Relaxed surfaces of InVO4 (I-4)

Miller indices refer to the conventional cell with roughly a = 5.2 Å, c = 8.7 Å. A slab's termination, or an adsorbate's site, needn't be the most stable one. Unless it was free, the lattice is the bulk crystal's, which may come from another functional.

A (112) slab (5 In, 20 O and 5 V atoms), relaxed in r2SCAN+rVV10 with the first 12 atoms held:
30
Lattice="5.7051 0 0 0 7.6925 0 0 0 28.4847" pbc="T T F"
O 2.645 2.266 12.683
O 5.483 7.134 12.961
O 5.021 4.405 13.468
O 1.892 5.426 13.508
In 3.112 3.846 13.865
V 0.259 5.769 13.865
O 0.052 6.112 15.523
O 2.89 3.287 15.802
O 2.428 0.559 16.309
O 5.004 1.58 16.349
In 0.519 0 16.706
V 3.371 1.923 16.706
O 5.601 7.272 7.403
O 5.101 4.555 7.671
V 0.295 5.958 8.197
O 2.009 5.892 8.381
In 3.556 4.781 8.974
O 5.129 6.06 9.854
O 2.604 3.468 10.179
O 1.805 0.724 10.556
O 4.46 1.548 10.719
V 2.855 1.99 11.013
In 5.681 7.653 10.999
O 1.605 5.086 17.701
O 3.136 2.301 18.366
O 0.379 7.291 18.719
In 3.064 4.223 18.993
V 0.71 5.639 19.041
O 4.961 4.748 19.222
O 1.807 5.261 20.316
